Relaxed structures from a DFT study of these cases:
- a 2-atom Ta cluster on bare tetragonal W2N(001), of the β-Mo2N type
- a single Ta adatom on bare tetragonal W2N(001), of the β-Mo2N type
- a 3-atom Ta cluster on bare tetragonal W2N(001), of the β-Mo2N type
- a 4-atom Ta cluster on bare tetragonal W2N(001), of the β-Mo2N type
- a 5-atom Ta cluster on bare tetragonal W2N(001), of the β-Mo2N type
- a 6-atom Ta cluster on bare tetragonal W2N(001), of the β-Mo2N type

They can include metastable forms and reference structures, such as a clean host or a free molecule. Learned potentials proposed many of the starting structures, and made any amorphous part.

A slab (N32Ta5W64, net moment 0.7 μB), relaxed in PBEsol with the first 48 atoms held:
101
Lattice="12.1025 0 0 0 12.1025 0 0 0 24.8" pbc="T T F"
W 3.026 0 2
W 9.077 0 2
W 0 3.026 2
W 6.051 3.026 2
W 3.026 6.051 2
W 9.077 6.051 2
W 0 9.077 2
W 6.051 9.077 2
N 4.538 1.513 2.143
N 10.59 1.513 2.143
N 1.513 4.538 2.143
N 7.564 4.538 2.143
N 4.538 7.564 2.143
N 10.59 7.564 2.143
N 1.513 10.59 2.143
N 7.564 10.59 2.143
W 0 0 2.286
W 6.051 0 2.286
W 3.026 3.026 2.286
W 9.077 3.026 2.286
W 0 6.051 2.286
W 6.051 6.051 2.286
W 3.026 9.077 2.286
W 9.077 9.077 2.286
W 1.513 1.513 3.96
W 7.564 1.513 3.96
W 4.538 4.538 3.96
W 10.59 4.538 3.96
W 1.513 7.564 3.96
W 7.564 7.564 3.96
W 4.538 10.59 3.96
W 10.59 10.59 3.96
N 3.026 0 4.103
N 9.077 0 4.103
N 0 3.026 4.103
N 6.051 3.026 4.103
N 3.026 6.051 4.103
N 9.077 6.051 4.103
N 0 9.077 4.103
N 6.051 9.077 4.103
W 4.538 1.513 4.246
W 10.59 1.513 4.246
W 1.513 4.538 4.246
W 7.564 4.538 4.246
W 4.538 7.564 4.246
W 10.59 7.564 4.246
W 1.513 10.59 4.246
W 7.564 10.59 4.246
W 0.007 0.009 6.045
N 7.567 1.489 6.032
N 4.551 10.573 6.039
N 10.587 10.604 6.029
N 1.516 1.506 6.083
W 2.992 3.002 6.077
W 9.086 2.992 6.071
N 10.574 4.524 6.065
N 4.535 4.551 6.096
N 1.493 7.555 6.061
N 7.553 7.579 6.065
W 2.991 9.1 6.097
W 9.064 9.123 6.088
W 6.127 12.044 6.052
W 12.021 6.127 6.179
W 6.037 3.021 6.286
W 12.051 2.963 6.292
W 6.029 6.037 6.267
W 9.047 6.077 6.267
W 0.033 9.134 6.289
W 6.115 9.11 6.311
W 3.037 12.094 6.301
W 9.079 12.092 6.323
W 3.081 6.105 6.357
W 1.436 4.562 7.837
W 4.611 1.421 7.951
W 7.535 1.547 8.024
W 10.629 1.506 8.017
W 7.578 4.589 7.962
W 10.579 7.524 7.986
W 4.593 7.647 8.018
W 10.602 10.54 8.027
W 4.531 10.618 8.027
W 7.571 10.592 7.977
W 1.506 10.67 7.958
W 10.524 4.52 8.125
W 7.649 7.563 8.109
W 1.557 7.746 8.112
N 0.036 0.004 8.184
W 1.61 1.688 8.192
N 9.003 3.011 8.242
W 4.397 4.304 8.162
N 9.091 9.115 8.309
N 3.041 9.228 8.312
N 6.108 12.067 8.312
N 3.553 2.438 9.151
N 10.548 6.116 9.35
N 7.598 6.032 9.383
Ta 3.047 6.158 9.637
Ta 12.013 2.906 9.8
Ta 0.307 5.853 9.822
Ta 5.732 6.006 9.772
Ta 2.37 3.652 10.2

A slab (N32Ta5W64, net moment 1 μB), relaxed in r2SCAN+rVV10 with the first 48 atoms held:
101
Lattice="12.1025 0 0 0 12.1025 0 0 0 24.8" pbc="T T F"
W 3.026 0 2
W 9.077 0 2
W 0 3.026 2
W 6.051 3.026 2
W 3.026 6.051 2
W 9.077 6.051 2
W 0 9.077 2
W 6.051 9.077 2
N 4.538 1.513 2.143
N 10.59 1.513 2.143
N 1.513 4.538 2.143
N 7.564 4.538 2.143
N 4.538 7.564 2.143
N 10.59 7.564 2.143
N 1.513 10.59 2.143
N 7.564 10.59 2.143
W 0 0 2.286
W 6.051 0 2.286
W 3.026 3.026 2.286
W 9.077 3.026 2.286
W 0 6.051 2.286
W 6.051 6.051 2.286
W 3.026 9.077 2.286
W 9.077 9.077 2.286
W 1.513 1.513 3.96
W 7.564 1.513 3.96
W 4.538 4.538 3.96
W 10.59 4.538 3.96
W 1.513 7.564 3.96
W 7.564 7.564 3.96
W 4.538 10.59 3.96
W 10.59 10.59 3.96
N 3.026 0 4.103
N 9.077 0 4.103
N 0 3.026 4.103
N 6.051 3.026 4.103
N 3.026 6.051 4.103
N 9.077 6.051 4.103
N 0 9.077 4.103
N 6.051 9.077 4.103
W 4.538 1.513 4.246
W 10.59 1.513 4.246
W 1.513 4.538 4.246
W 7.564 4.538 4.246
W 4.538 7.564 4.246
W 10.59 7.564 4.246
W 1.513 10.59 4.246
W 7.564 10.59 4.246
W 9.021 3.069 5.885
W 0.04 12.062 5.896
N 1.522 7.57 6.049
W 6.051 12.075 6.008
N 1.501 1.494 6.142
N 7.574 1.51 6.093
W 3.051 3.043 6.105
N 4.539 4.54 6.051
N 10.572 4.524 6.085
W 6.036 6.071 6.067
W 12.076 6.06 6.108
N 7.566 7.553 6.052
W 3.107 9.051 6.094
N 4.554 10.595 6.058
N 10.59 10.584 6.086
W 9.069 9.068 6.15
W 6.062 3.01 6.336
W 0.113 3.152 6.321
W 3.067 6.091 6.317
W 9.126 6.087 6.343
W 6.035 9.029 6.345
W 11.993 8.982 6.313
W 8.952 11.975 6.304
W 3.052 0.024 6.394
N 9.079 3.067 7.912
N 11.982 11.906 7.925
W 10.624 1.46 7.959
W 4.624 4.558 8.047
W 7.537 4.57 8.014
W 4.548 7.517 7.986
W 7.549 7.524 8.05
W 1.504 7.582 8.041
W 10.604 7.572 8.016
W 1.499 10.55 8.023
W 4.601 1.434 8.075
W 1.462 4.585 8.073
W 4.406 10.555 8.131
W 7.574 10.659 8.072
W 7.634 1.44 8.23
W 1.724 1.812 8.218
W 10.718 4.529 8.163
W 10.381 10.505 8.173
N 6.049 12.053 8.151
N 3.157 3.203 8.313
N 3.061 8.955 8.295
N 0 6.141 8.361
N 6.058 6.072 8.367
N 8.984 8.94 8.4
Ta 2.852 12.099 9.717
Ta 0.09 0.007 9.935
Ta 11.844 2.688 9.872
Ta 9.002 3.014 9.943
Ta 9.413 0.347 9.975

A slab (N32Ta5W64, net moment 0.6 μB), relaxed in RPBE with the first 48 atoms held:
101
Lattice="12.1025 0 0 0 12.1025 0 0 0 24.8" pbc="T T F"
W 3.026 0 2
W 9.077 0 2
W 0 3.026 2
W 6.051 3.026 2
W 3.026 6.051 2
W 9.077 6.051 2
W 0 9.077 2
W 6.051 9.077 2
N 4.538 1.513 2.143
N 10.59 1.513 2.143
N 1.513 4.538 2.143
N 7.564 4.538 2.143
N 4.538 7.564 2.143
N 10.59 7.564 2.143
N 1.513 10.59 2.143
N 7.564 10.59 2.143
W 0 0 2.286
W 6.051 0 2.286
W 3.026 3.026 2.286
W 9.077 3.026 2.286
W 0 6.051 2.286
W 6.051 6.051 2.286
W 3.026 9.077 2.286
W 9.077 9.077 2.286
W 1.513 1.513 3.96
W 7.564 1.513 3.96
W 4.538 4.538 3.96
W 10.59 4.538 3.96
W 1.513 7.564 3.96
W 7.564 7.564 3.96
W 4.538 10.59 3.96
W 10.59 10.59 3.96
N 3.026 0 4.103
N 9.077 0 4.103
N 0 3.026 4.103
N 6.051 3.026 4.103
N 3.026 6.051 4.103
N 9.077 6.051 4.103
N 0 9.077 4.103
N 6.051 9.077 4.103
W 4.538 1.513 4.246
W 10.59 1.513 4.246
W 1.513 4.538 4.246
W 7.564 4.538 4.246
W 4.538 7.564 4.246
W 10.59 7.564 4.246
W 1.513 10.59 4.246
W 7.564 10.59 4.246
W 9.031 3.063 5.973
W 0.043 12.071 5.984
N 4.548 4.536 6.104
N 10.576 4.529 6.141
W 6.042 6.059 6.139
N 1.519 7.568 6.104
N 7.568 7.559 6.109
N 4.538 10.594 6.112
N 10.594 10.593 6.146
W 6.041 12.069 6.134
N 1.513 1.505 6.188
N 7.573 1.509 6.151
W 3.038 3.04 6.175
W 12.091 6.053 6.191
W 3.089 9.063 6.172
W 9.071 9.074 6.227
W 6.051 2.992 6.406
W 0.096 3.133 6.37
W 3.056 6.077 6.378
W 9.115 6.075 6.407
W 6.035 9.035 6.409
W 12.013 9.005 6.375
W 8.964 11.99 6.361
W 3.054 0.028 6.471
N 9.072 3.068 8.034
W 10.624 1.471 8.092
W 4.6 4.557 8.136
W 7.524 4.565 8.113
W 4.543 7.517 8.088
W 7.538 7.522 8.141
W 1.504 7.578 8.129
W 10.597 7.563 8.11
W 1.508 10.54 8.14
N 12.014 11.938 8.058
W 4.564 1.454 8.192
W 1.458 4.561 8.167
W 4.433 10.571 8.228
W 7.582 10.633 8.168
W 7.626 1.413 8.322
W 1.655 1.755 8.322
W 10.717 4.521 8.261
W 10.396 10.524 8.269
N 6.048 12.052 8.332
N 3.121 3.167 8.411
N 3.063 8.962 8.427
N 0.01 6.137 8.495
N 6.043 6.065 8.521
N 8.992 8.945 8.524
Ta 2.863 0.003 9.899
Ta 11.825 2.675 10.085
Ta 8.999 3.034 10.095
Ta 0.103 12.092 10.117
Ta 9.43 0.36 10.155

A slab (N32Ta5W64, net moment 0.2 μB), relaxed in r2SCAN+rVV10 with the first 48 atoms held:
101
Lattice="12.1025 0 0 0 12.1025 0 0 0 24.8" pbc="T T F"
W 3.026 0 2
W 9.077 0 2
W 0 3.026 2
W 6.051 3.026 2
W 3.026 6.051 2
W 9.077 6.051 2
W 0 9.077 2
W 6.051 9.077 2
N 4.538 1.513 2.143
N 10.59 1.513 2.143
N 1.513 4.538 2.143
N 7.564 4.538 2.143
N 4.538 7.564 2.143
N 10.59 7.564 2.143
N 1.513 10.59 2.143
N 7.564 10.59 2.143
W 0 0 2.286
W 6.051 0 2.286
W 3.026 3.026 2.286
W 9.077 3.026 2.286
W 0 6.051 2.286
W 6.051 6.051 2.286
W 3.026 9.077 2.286
W 9.077 9.077 2.286
W 1.513 1.513 3.96
W 7.564 1.513 3.96
W 4.538 4.538 3.96
W 10.59 4.538 3.96
W 1.513 7.564 3.96
W 7.564 7.564 3.96
W 4.538 10.59 3.96
W 10.59 10.59 3.96
N 3.026 0 4.103
N 9.077 0 4.103
N 0 3.026 4.103
N 6.051 3.026 4.103
N 3.026 6.051 4.103
N 9.077 6.051 4.103
N 0 9.077 4.103
N 6.051 9.077 4.103
W 4.538 1.513 4.246
W 10.59 1.513 4.246
W 1.513 4.538 4.246
W 7.564 4.538 4.246
W 4.538 7.564 4.246
W 10.59 7.564 4.246
W 1.513 10.59 4.246
W 7.564 10.59 4.246
W 6.09 6.012 5.908
W 2.987 9.116 5.908
W 6.028 0.004 6.128
W 12.072 0.031 6.074
N 1.513 1.521 6.054
N 7.563 1.505 6.053
W 3.049 3.024 6.132
W 9.107 2.995 6.074
N 10.598 4.539 6.054
N 4.54 4.563 6.088
W 12.101 6.075 6.132
N 1.537 7.566 6.087
N 7.537 7.563 6.088
W 9.081 9.053 6.128
N 4.537 10.563 6.088
N 10.582 10.589 6.053
W 3.062 0.042 6.322
W 9.126 0.049 6.34
W 6.017 2.986 6.322
W 12.055 2.978 6.341
W 9.119 6.087 6.322
W 12.063 9.042 6.322
W 2.907 5.932 6.358
W 6.177 9.203 6.365
N 6.048 6.051 7.922
N 3.025 9.074 7.922
W 4.54 1.515 8.009
W 10.59 1.514 7.998
W 7.579 4.526 8.037
W 10.592 7.565 8.009
W 1.5 10.604 8.037
W 1.526 1.441 8.052
W 7.552 1.587 8.052
W 1.501 4.527 8.069
W 10.518 4.551 8.052
W 7.58 10.606 8.075
W 10.663 10.578 8.052
W 4.461 4.459 8.164
W 1.434 7.487 8.164
W 4.535 7.561 8.179
W 7.652 7.638 8.164
W 4.613 10.678 8.164
N 12.081 0.023 8.331
N 6.103 0.111 8.35
N 9.1 3.004 8.331
N 9.188 9.129 8.35
N 2.974 2.918 8.354
N 11.995 6 8.354
Ta 6.047 9.072 9.835
Ta 3.039 6.064 9.858
Ta 6.142 5.971 9.955
Ta 2.945 9.167 9.956
Ta 4.544 7.569 11.248

A slab (N32Ta5W64), relaxed in RPBE with the first 48 atoms held:
101
Lattice="12.1025 0 0 0 12.1025 0 0 0 24.8" pbc="T T F"
W 3.026 0 2
W 9.077 0 2
W 0 3.026 2
W 6.051 3.026 2
W 3.026 6.051 2
W 9.077 6.051 2
W 0 9.077 2
W 6.051 9.077 2
N 4.538 1.513 2.143
N 10.59 1.513 2.143
N 1.513 4.538 2.143
N 7.564 4.538 2.143
N 4.538 7.564 2.143
N 10.59 7.564 2.143
N 1.513 10.59 2.143
N 7.564 10.59 2.143
W 0 0 2.286
W 6.051 0 2.286
W 3.026 3.026 2.286
W 9.077 3.026 2.286
W 0 6.051 2.286
W 6.051 6.051 2.286
W 3.026 9.077 2.286
W 9.077 9.077 2.286
W 1.513 1.513 3.96
W 7.564 1.513 3.96
W 4.538 4.538 3.96
W 10.59 4.538 3.96
W 1.513 7.564 3.96
W 7.564 7.564 3.96
W 4.538 10.59 3.96
W 10.59 10.59 3.96
N 3.026 0 4.103
N 9.077 0 4.103
N 0 3.026 4.103
N 6.051 3.026 4.103
N 3.026 6.051 4.103
N 9.077 6.051 4.103
N 0 9.077 4.103
N 6.051 9.077 4.103
W 4.538 1.513 4.246
W 10.59 1.513 4.246
W 1.513 4.538 4.246
W 7.564 4.538 4.246
W 4.538 7.564 4.246
W 10.59 7.564 4.246
W 1.513 10.59 4.246
W 7.564 10.59 4.246
W 6.084 6.019 6.002
W 2.993 9.109 6.002
W 12.085 0.018 6.143
N 1.515 1.515 6.106
N 7.562 1.511 6.106
W 9.095 3.007 6.142
N 10.592 4.54 6.106
N 4.539 4.556 6.141
N 1.531 7.565 6.141
N 7.546 7.564 6.141
N 4.538 10.572 6.141
N 10.588 10.588 6.106
W 6.035 0.004 6.201
W 3.042 3.022 6.2
W 12.099 6.068 6.2
W 9.081 9.06 6.2
W 3.053 0.028 6.394
W 9.112 0.036 6.396
W 6.024 2.998 6.394
W 12.067 2.99 6.397
W 2.923 5.948 6.416
W 9.105 6.078 6.394
W 12.075 9.05 6.394
W 6.155 9.18 6.416
W 1.512 1.462 8.14
W 4.538 1.513 8.105
W 10.59 1.513 8.094
W 7.564 1.564 8.14
W 7.581 4.522 8.143
W 10.539 4.538 8.14
N 6.053 6.05 8.053
W 10.59 7.564 8.105
N 3.024 9.079 8.054
W 1.496 10.606 8.143
W 10.64 10.59 8.14
W 1.512 4.537 8.173
W 7.565 10.59 8.173
W 4.454 4.481 8.263
W 1.455 7.48 8.263
W 4.539 7.564 8.329
W 7.622 7.648 8.262
W 4.622 10.648 8.262
N 12.079 0.024 8.471
N 6.096 0.1 8.474
N 2.981 2.926 8.474
N 9.101 3.002 8.471
N 12.002 6.006 8.474
N 9.177 9.122 8.474
Ta 3.013 6.038 10.044
Ta 6.065 9.091 10.043
Ta 6.143 5.959 10.124
Ta 2.933 9.168 10.124
Ta 4.539 7.565 11.441

A slab (N32Ta6W64), relaxed in PBEsol with the first 48 atoms held:
102
Lattice="12.1025 0 0 0 12.1025 0 0 0 24.8" pbc="T T F"
W 3.026 0 2
W 9.077 0 2
W 0 3.026 2
W 6.051 3.026 2
W 3.026 6.051 2
W 9.077 6.051 2
W 0 9.077 2
W 6.051 9.077 2
N 4.538 1.513 2.143
N 10.59 1.513 2.143
N 1.513 4.538 2.143
N 7.564 4.538 2.143
N 4.538 7.564 2.143
N 10.59 7.564 2.143
N 1.513 10.59 2.143
N 7.564 10.59 2.143
W 0 0 2.286
W 6.051 0 2.286
W 3.026 3.026 2.286
W 9.077 3.026 2.286
W 0 6.051 2.286
W 6.051 6.051 2.286
W 3.026 9.077 2.286
W 9.077 9.077 2.286
W 1.513 1.513 3.96
W 7.564 1.513 3.96
W 4.538 4.538 3.96
W 10.59 4.538 3.96
W 1.513 7.564 3.96
W 7.564 7.564 3.96
W 4.538 10.59 3.96
W 10.59 10.59 3.96
N 3.026 0 4.103
N 9.077 0 4.103
N 0 3.026 4.103
N 6.051 3.026 4.103
N 3.026 6.051 4.103
N 9.077 6.051 4.103
N 0 9.077 4.103
N 6.051 9.077 4.103
W 4.538 1.513 4.246
W 10.59 1.513 4.246
W 1.513 4.538 4.246
W 7.564 4.538 4.246
W 4.538 7.564 4.246
W 10.59 7.564 4.246
W 1.513 10.59 4.246
W 7.564 10.59 4.246
W 2.975 9.116 5.925
W 6.038 0.001 5.961
N 4.536 10.572 6
W 12.088 0.054 6.104
N 1.506 1.524 6.067
N 7.554 1.487 6.084
W 2.993 3.045 6.087
W 9.082 3.001 6.139
N 4.531 4.531 6.065
N 10.588 4.53 6.065
W 6.071 6.021 6.062
W 12.098 6.067 6.124
N 7.575 7.535 6.085
N 1.519 7.568 6.065
W 9.09 9.047 6.131
N 10.587 10.593 6.057
W 9.146 0.056 6.325
W 12.091 3.012 6.33
W 6.113 3.061 6.316
W 2.932 5.941 6.303
W 9.104 6.071 6.33
W 12.056 9.038 6.311
W 6.168 9.121 6.263
W 3.023 12.1 6.283
W 4.539 7.571 7.914
N 6.158 0.052 7.979
W 10.617 1.507 8.004
W 7.608 4.52 7.995
W 10.588 7.553 8.001
N 2.987 9.045 7.987
W 10.627 10.573 8.048
W 1.622 1.382 8.116
W 4.527 1.479 8.09
W 7.676 1.656 8.126
W 1.518 4.51 8.068
W 4.498 4.514 8.129
W 10.587 4.534 8.058
W 1.468 7.418 8.132
W 1.554 10.618 8.083
W 4.578 10.555 8.068
W 7.569 10.609 8.067
N 6.182 5.986 8.163
W 7.607 7.73 8.15
N 12.062 0.026 8.296
N 2.991 2.998 8.253
N 12.021 6.023 8.338
N 9.173 3.057 8.427
N 9.181 9.098 8.357
Ta 2.999 6.065 9.854
Ta 3.253 11.74 9.887
Ta 5.952 0.141 9.989
Ta 3.261 8.823 10.043
Ta 5.918 9.388 9.957
Ta 5.553 6.677 10.056

A slab (N32Ta6W64), relaxed in PBEsol with the first 48 atoms held:
102
Lattice="12.1025 0 0 0 12.1025 0 0 0 24.8" pbc="T T F"
W 3.026 0 2
W 9.077 0 2
W 0 3.026 2
W 6.051 3.026 2
W 3.026 6.051 2
W 9.077 6.051 2
W 0 9.077 2
W 6.051 9.077 2
N 4.538 1.513 2.143
N 10.59 1.513 2.143
N 1.513 4.538 2.143
N 7.564 4.538 2.143
N 4.538 7.564 2.143
N 10.59 7.564 2.143
N 1.513 10.59 2.143
N 7.564 10.59 2.143
W 0 0 2.286
W 6.051 0 2.286
W 3.026 3.026 2.286
W 9.077 3.026 2.286
W 0 6.051 2.286
W 6.051 6.051 2.286
W 3.026 9.077 2.286
W 9.077 9.077 2.286
W 1.513 1.513 3.96
W 7.564 1.513 3.96
W 4.538 4.538 3.96
W 10.59 4.538 3.96
W 1.513 7.564 3.96
W 7.564 7.564 3.96
W 4.538 10.59 3.96
W 10.59 10.59 3.96
N 3.026 0 4.103
N 9.077 0 4.103
N 0 3.026 4.103
N 6.051 3.026 4.103
N 3.026 6.051 4.103
N 9.077 6.051 4.103
N 0 9.077 4.103
N 6.051 9.077 4.103
W 4.538 1.513 4.246
W 10.59 1.513 4.246
W 1.513 4.538 4.246
W 7.564 4.538 4.246
W 4.538 7.564 4.246
W 10.59 7.564 4.246
W 1.513 10.59 4.246
W 7.564 10.59 4.246
W 6.014 0.037 5.861
W 9.133 9.02 5.909
N 10.592 4.543 6.04
N 1.509 7.562 6.04
W 0.008 0.012 6.074
N 1.516 1.511 6.054
N 7.562 1.502 6.097
W 9.087 3.038 6.095
W 2.951 3.1 6.066
N 4.54 4.536 6.054
W 0.021 6.03 6.083
W 6.04 6.043 6.074
N 7.571 7.57 6.078
W 3.013 9.067 6.096
N 4.549 10.592 6.097
N 10.584 10.583 6.078
W 9.204 0.11 6.288
W 0.011 3.058 6.314
W 6.146 3.109 6.31
W 2.994 6.04 6.313
W 9.041 6.041 6.314
W 5.941 8.95 6.288
W 0.01 9.113 6.314
W 2.942 12.008 6.31
N 6.044 0.008 7.905
N 9.114 9.04 7.92
W 7.543 10.611 7.926
W 4.512 1.539 8.016
W 1.476 4.575 7.974
W 10.603 4.596 8.032
W 10.622 7.532 8
W 1.456 7.551 8.032
W 1.601 1.486 8.098
W 10.568 1.466 8.067
W 4.565 4.45 8.098
W 7.501 4.507 8.078
W 4.586 7.586 8.067
W 1.544 10.653 8.078
N 0.017 0.033 8.233
W 7.706 1.583 8.201
N 2.918 3.133 8.2
N 6.018 6.034 8.233
W 7.451 7.593 8.166
W 4.468 10.448 8.202
W 10.561 10.702 8.166
N 9.176 3.115 8.253
N 2.936 8.978 8.253
N 12.101 6.053 8.353
Ta 3.255 0.073 9.782
Ta 5.978 2.797 9.782
Ta 9.097 9.059 9.924
Ta 6.347 9.433 9.885
Ta 8.722 11.807 9.885
Ta 5.998 0.054 9.984

A slab (N32Ta6W64), relaxed in PBEsol with the first 48 atoms held:
102
Lattice="12.1025 0 0 0 12.1025 0 0 0 24.8" pbc="T T F"
W 3.026 0 2
W 9.077 0 2
W 0 3.026 2
W 6.051 3.026 2
W 3.026 6.051 2
W 9.077 6.051 2
W 0 9.077 2
W 6.051 9.077 2
N 4.538 1.513 2.143
N 10.59 1.513 2.143
N 1.513 4.538 2.143
N 7.564 4.538 2.143
N 4.538 7.564 2.143
N 10.59 7.564 2.143
N 1.513 10.59 2.143
N 7.564 10.59 2.143
W 0 0 2.286
W 6.051 0 2.286
W 3.026 3.026 2.286
W 9.077 3.026 2.286
W 0 6.051 2.286
W 6.051 6.051 2.286
W 3.026 9.077 2.286
W 9.077 9.077 2.286
W 1.513 1.513 3.96
W 7.564 1.513 3.96
W 4.538 4.538 3.96
W 10.59 4.538 3.96
W 1.513 7.564 3.96
W 7.564 7.564 3.96
W 4.538 10.59 3.96
W 10.59 10.59 3.96
N 3.026 0 4.103
N 9.077 0 4.103
N 0 3.026 4.103
N 6.051 3.026 4.103
N 3.026 6.051 4.103
N 9.077 6.051 4.103
N 0 9.077 4.103
N 6.051 9.077 4.103
W 4.538 1.513 4.246
W 10.59 1.513 4.246
W 1.513 4.538 4.246
W 7.564 4.538 4.246
W 4.538 7.564 4.246
W 10.59 7.564 4.246
W 1.513 10.59 4.246
W 7.564 10.59 4.246
W 12.063 0.041 5.905
W 3.065 9.031 5.925
N 1.507 1.515 6.018
N 7.56 1.515 6.049
W 3.018 3.021 5.956
W 9.047 3.095 6.096
N 4.525 4.518 6.086
N 10.57 4.553 6.061
W 6.049 6.023 6.122
W 12.054 6.066 6.075
N 1.514 7.558 6.093
N 7.553 7.567 6.058
W 9.077 9.089 6.141
N 4.541 10.563 6.084
N 10.602 10.604 6.092
W 6.071 12.073 6.106
W 3.121 0.049 6.256
W 12.1 3.044 6.313
W 6.112 3.095 6.312
W 9.051 6.047 6.331
W 3.053 6.089 6.324
W 12.012 8.974 6.286
W 6.095 9.131 6.333
W 9.025 12.036 6.32
N 3.084 9.073 7.946
W 1.516 10.587 7.947
N 12.025 12.088 7.942
W 7.572 1.515 8.04
N 3.077 3.089 7.971
W 7.558 4.549 8.003
W 4.572 7.557 8.021
W 7.551 7.56 8.05
W 7.577 10.6 8.013
W 1.542 1.451 8.087
W 4.524 1.513 8.149
W 10.548 1.554 8.052
W 10.653 4.447 8.117
W 1.494 4.517 8.071
W 4.631 4.66 8.126
W 10.639 7.586 8.059
N 12.056 6.052 8.231
W 1.412 7.6 8.186
W 10.569 10.411 8.163
W 4.568 10.749 8.157
N 6.146 0.022 8.342
N 9.006 3.079 8.284
N 6.113 6.086 8.419
N 8.997 9.032 8.366
Ta 0.235 2.831 9.791
Ta 2.715 12.014 9.908
Ta 12.073 0.081 9.983
Ta 3.098 2.861 9.976
Ta 3.107 9.164 9.953
Ta 0.428 9.469 9.954

A slab (N32Ta6W64), relaxed in PBEsol with the first 48 atoms held:
102
Lattice="12.1025 0 0 0 12.1025 0 0 0 24.8" pbc="T T F"
W 3.026 0 2
W 9.077 0 2
W 0 3.026 2
W 6.051 3.026 2
W 3.026 6.051 2
W 9.077 6.051 2
W 0 9.077 2
W 6.051 9.077 2
N 4.538 1.513 2.143
N 10.59 1.513 2.143
N 1.513 4.538 2.143
N 7.564 4.538 2.143
N 4.538 7.564 2.143
N 10.59 7.564 2.143
N 1.513 10.59 2.143
N 7.564 10.59 2.143
W 0 0 2.286
W 6.051 0 2.286
W 3.026 3.026 2.286
W 9.077 3.026 2.286
W 0 6.051 2.286
W 6.051 6.051 2.286
W 3.026 9.077 2.286
W 9.077 9.077 2.286
W 1.513 1.513 3.96
W 7.564 1.513 3.96
W 4.538 4.538 3.96
W 10.59 4.538 3.96
W 1.513 7.564 3.96
W 7.564 7.564 3.96
W 4.538 10.59 3.96
W 10.59 10.59 3.96
N 3.026 0 4.103
N 9.077 0 4.103
N 0 3.026 4.103
N 6.051 3.026 4.103
N 3.026 6.051 4.103
N 9.077 6.051 4.103
N 0 9.077 4.103
N 6.051 9.077 4.103
W 4.538 1.513 4.246
W 10.59 1.513 4.246
W 1.513 4.538 4.246
W 7.564 4.538 4.246
W 4.538 7.564 4.246
W 10.59 7.564 4.246
W 1.513 10.59 4.246
W 7.564 10.59 4.246
W 12.069 0.038 5.929
W 3.049 9.056 5.93
N 7.572 1.51 6.047
N 10.592 4.544 6.043
N 7.561 7.564 6.046
N 1.521 1.497 6.073
W 3.046 3.028 6.079
W 9.066 3.046 6.078
N 4.542 4.533 6.051
W 0.001 6.043 6.07
W 6.079 5.99 6.079
N 1.508 7.586 6.08
W 9.071 9.103 6.127
N 4.529 10.592 6.073
N 10.603 10.596 6.078
W 6.056 12.092 6.135
W 3.126 0.1 6.317
W 0.027 3.034 6.299
W 6.092 3.039 6.32
W 3.01 6.022 6.329
W 9.042 6.018 6.304
W 11.994 8.989 6.331
W 6.115 9.144 6.295
W 9.048 12.071 6.311
N 12.089 12.081 7.935
W 7.609 1.519 8.036
W 10.588 1.525 8.014
W 7.602 4.532 7.982
W 10.58 4.457 8.035
W 7.54 7.573 8.035
N 3.109 9.14 7.951
W 7.549 10.582 8.001
W 4.53 1.519 8.055
W 1.549 4.531 8.056
W 4.534 4.644 8.111
W 4.536 7.552 8.057
W 10.566 7.558 8.056
W 10.521 10.499 8.143
W 4.612 10.721 8.145
W 1.571 1.547 8.153
N 3.081 3.053 8.227
N 11.993 5.966 8.209
W 1.396 7.443 8.166
W 1.534 10.602 8.167
N 6.168 0.058 8.344
N 9.069 3.015 8.328
N 6.144 6.013 8.256
N 8.972 9.053 8.34
Ta 2.99 6.146 9.731
Ta 0.039 9.055 9.808
Ta 3.006 0.001 9.891
Ta 12.03 0.103 9.959
Ta 3.137 9.003 9.983
Ta 1.5 10.595 11.225
